Relaxed point defects in Ca5Mg4Si4 (I4/m)

Each is one defect in a periodic cell, named by the atoms that it adds and removes. Nearby atoms may have rearranged, and its site needn't be the most stable one. Unless it was free, the lattice is the bulk crystal's, which may come from another functional.

One Ca vacancy (Ca24Mg20Si20), relaxed in r2SCAN:
64
Lattice="0 11.8633 0 5.9317 -5.9317 11.1575 23.7266 0 22.3149" pbc="T T T"
Ca 1.472 2.335 2.108
Si 3.074 0.716 4.444
Ca 4.424 3.566 4.448
Ca 3.566 7.44 4.448
Ca 5.932 5.932 6.615
Mg 4.622 1.039 6.689
Si 6.648 2.857 6.713
Si 5.215 9.006 6.713
Mg 4.913 -1.286 8.891
Mg 6.95 1.286 8.891
Si 8.763 11.121 8.911
Ca 8.267 4.46 9.05
Ca 7.404 8.267 9.05
Mg 7.238 -0.898 11.157
Ca 9.535 1.499 11.157
Si 6.666 2.674 11.157
Mg 10.965 4.625 11.157
Si 9.19 6.666 11.157
Ca 10.365 9.535 11.157
Ca 8.267 4.46 13.265
Si 8.763 -0.742 13.404
Ca 11.863 0 13.407
Si 11.121 3.1 13.404
Mg 13.149 4.913 13.424
Mg 10.577 6.95 13.424
Si 12.606 8.763 13.404
Ca 14.229 -1.508 15.605
Mg 16.486 1.039 15.626
Ca 13.371 2.366 15.605
Mg 10.824 4.622 15.626
Si 14.72 5.215 15.602
Mg 12.903 7.241 15.626
Mg 16.756 -1.309 17.847
Mg 18.834 1.309 17.847
Mg 13.173 4.892 17.847
Si 14.938 0.716 17.871
Ca 16.287 3.566 17.867
Ca 15.429 7.44 17.867
Mg 19.081 -1.018 20.048
Mg 16.509 1.018 20.048
Si 17.053 -2.832 20.069
Si 18.537 2.832 20.069
Ca 17.795 5.932 20.065
Si 20.895 6.674 20.069
Ca 21.391 1.472 20.207
Ca 19.294 -3.603 22.315
Si 20.469 -0.734 22.315
Mg 18.693 1.306 22.315
Si 22.993 3.258 22.315
Ca 20.124 4.433 22.315
Mg 22.42 6.829 22.315
Ca 22.255 -2.335 24.423
Ca 21.391 1.472 24.423
Si 20.895 -5.189 24.561
Mg 22.708 4.646 24.582
Mg 24.745 7.217 24.582
Si 24.443 -3.074 26.759
Si 23.01 3.074 26.759
Mg 25.036 4.892 26.783
Ca 23.727 0 26.857
Ca 26.093 -1.508 29.024
Ca 25.235 2.366 29.024
Si 26.584 5.215 29.028
Ca 28.186 3.596 31.365

One Mg vacancy (Ca25Mg19Si20), relaxed in r2SCAN:
64
Lattice="0 11.8633 0 5.9317 -5.9317 11.1575 23.7266 0 22.3149" pbc="T T T"
Ca 1.517 2.364 2.221
Si 3.107 0.711 4.459
Ca 4.425 3.565 4.48
Ca 3.56 7.451 4.452
Mg 4.62 0.989 6.702
Si 6.643 2.813 6.731
Ca 5.905 5.952 6.724
Si 5.217 9.041 6.693
Mg 4.907 -1.328 8.925
Si 8.76 -0.719 8.926
Mg 6.937 1.301 8.943
Ca 8.311 4.43 8.939
Ca 7.448 8.295 8.936
Mg 7.264 -1.018 11.157
Ca 9.519 1.501 11.157
Si 6.675 2.805 11.157
Mg 10.89 4.672 11.157
Si 9.012 6.646 11.157
Ca 10.471 9.413 11.157
Mg 13.182 4.968 13.325
Si 8.76 -0.719 13.388
Ca 11.871 -0.025 13.394
Si 11.159 3.126 13.38
Ca 8.311 4.43 13.376
Mg 10.594 6.959 13.37
Si 12.546 8.825 13.476
Ca 14.217 -1.513 15.638
Mg 16.483 0.989 15.613
Ca 13.371 2.376 15.614
Mg 10.881 4.638 15.611
Si 14.665 5.23 15.61
Mg 12.86 7.268 15.623
Mg 18.791 1.337 17.849
Ca 16.288 3.565 17.835
Mg 16.813 -1.293 17.861
Si 14.97 0.711 17.856
Mg 13.17 4.934 17.856
Ca 15.423 7.451 17.863
Si 18.477 2.893 19.996
Si 17.091 -2.805 20.093
Mg 19.114 -0.963 20.147
Mg 16.526 1.028 20.103
Ca 17.802 5.906 20.078
Si 20.9 6.629 20.083
Ca 21.25 1.497 20.187
Ca 19.312 -3.566 22.315
Si 20.692 -0.825 22.315
Si 23.005 3.106 22.315
Ca 20.1 4.331 22.315
Mg 22.404 6.917 22.315
Ca 23.71 11.845 22.315
Ca 21.25 1.497 24.443
Ca 22.213 -2.379 24.522
Mg 22.702 4.603 24.548
Si 20.9 6.629 24.547
Mg 24.732 7.233 24.529
Si 24.438 -3.118 26.741
Ca 23.7 0.021 26.749
Si 23.012 3.109 26.779
Mg 25.033 4.934 26.774
Ca 26.08 -1.513 28.992
Ca 25.234 2.376 29.016
Si 26.528 5.23 29.02
Ca 28.145 3.552 31.265

One Si vacancy (Ca25Mg20Si19), relaxed in r2SCAN:
64
Lattice="0 11.8633 0 5.9317 -5.9317 11.1575 23.7266 0 22.3149" pbc="T T T"
Ca 1.414 2.412 2.329
Ca 2.313 10.275 2.333
Si 3.082 0.715 4.396
Ca 4.415 3.562 4.421
Ca 3.57 7.431 4.469
Mg 4.624 0.99 6.672
Si 6.647 2.79 6.683
Ca 5.907 5.923 6.682
Si 5.192 9.066 6.691
Ca 8.245 4.343 8.825
Ca 7.346 8.344 8.828
Mg 4.913 -1.277 8.942
Mg 6.918 1.27 8.949
Si 8.76 11.121 8.931
Mg 7.223 -1.016 11.157
Ca 9.507 1.538 11.157
Si 6.705 2.872 11.157
Mg 10.899 4.679 11.157
Ca 10.393 9.582 11.157
Si 8.76 -0.742 13.384
Ca 11.863 0.029 13.395
Si 11.106 3.125 13.382
Mg 13.155 4.927 13.375
Mg 10.622 6.88 13.362
Si 12.573 8.769 13.375
Ca 14.203 -1.51 15.619
Mg 16.488 0.99 15.643
Ca 13.361 2.377 15.635
Mg 10.862 4.646 15.614
Si 14.688 5.206 15.617
Mg 12.86 7.218 15.604
Mg 13.148 4.97 17.842
Ca 15.433 7.431 17.846
Mg 16.793 -1.286 17.858
Si 14.945 0.715 17.919
Mg 18.791 1.287 17.869
Ca 16.279 3.562 17.894
Si 17.038 -2.807 20.091
Mg 19.087 -1.004 20.097
Mg 16.553 0.948 20.11
Ca 21.359 1.503 20.091
Si 18.504 2.838 20.097
Ca 17.795 5.96 20.078
Si 20.895 6.671 20.077
Ca 19.311 -3.581 22.315
Si 20.642 -0.747 22.315
Ca 23.659 -0.027 22.315
Mg 18.777 1.25 22.315
Si 23.026 3.062 22.315
Ca 20.138 4.413 22.315
Mg 22.454 6.948 22.315
Ca 21.359 1.503 24.539
Mg 22.707 4.654 24.531
Mg 24.713 7.202 24.523
Si 20.895 -5.192 24.553
Ca 22.208 -2.358 24.558
Si 24.442 -3.141 26.789
Ca 23.702 -0.009 26.791
Si 22.987 3.134 26.782
Mg 25.011 4.97 26.788
Ca 26.066 -1.51 29.011
Ca 25.224 2.377 28.995
Si 26.552 5.206 29.012
Ca 28.14 3.574 31.229
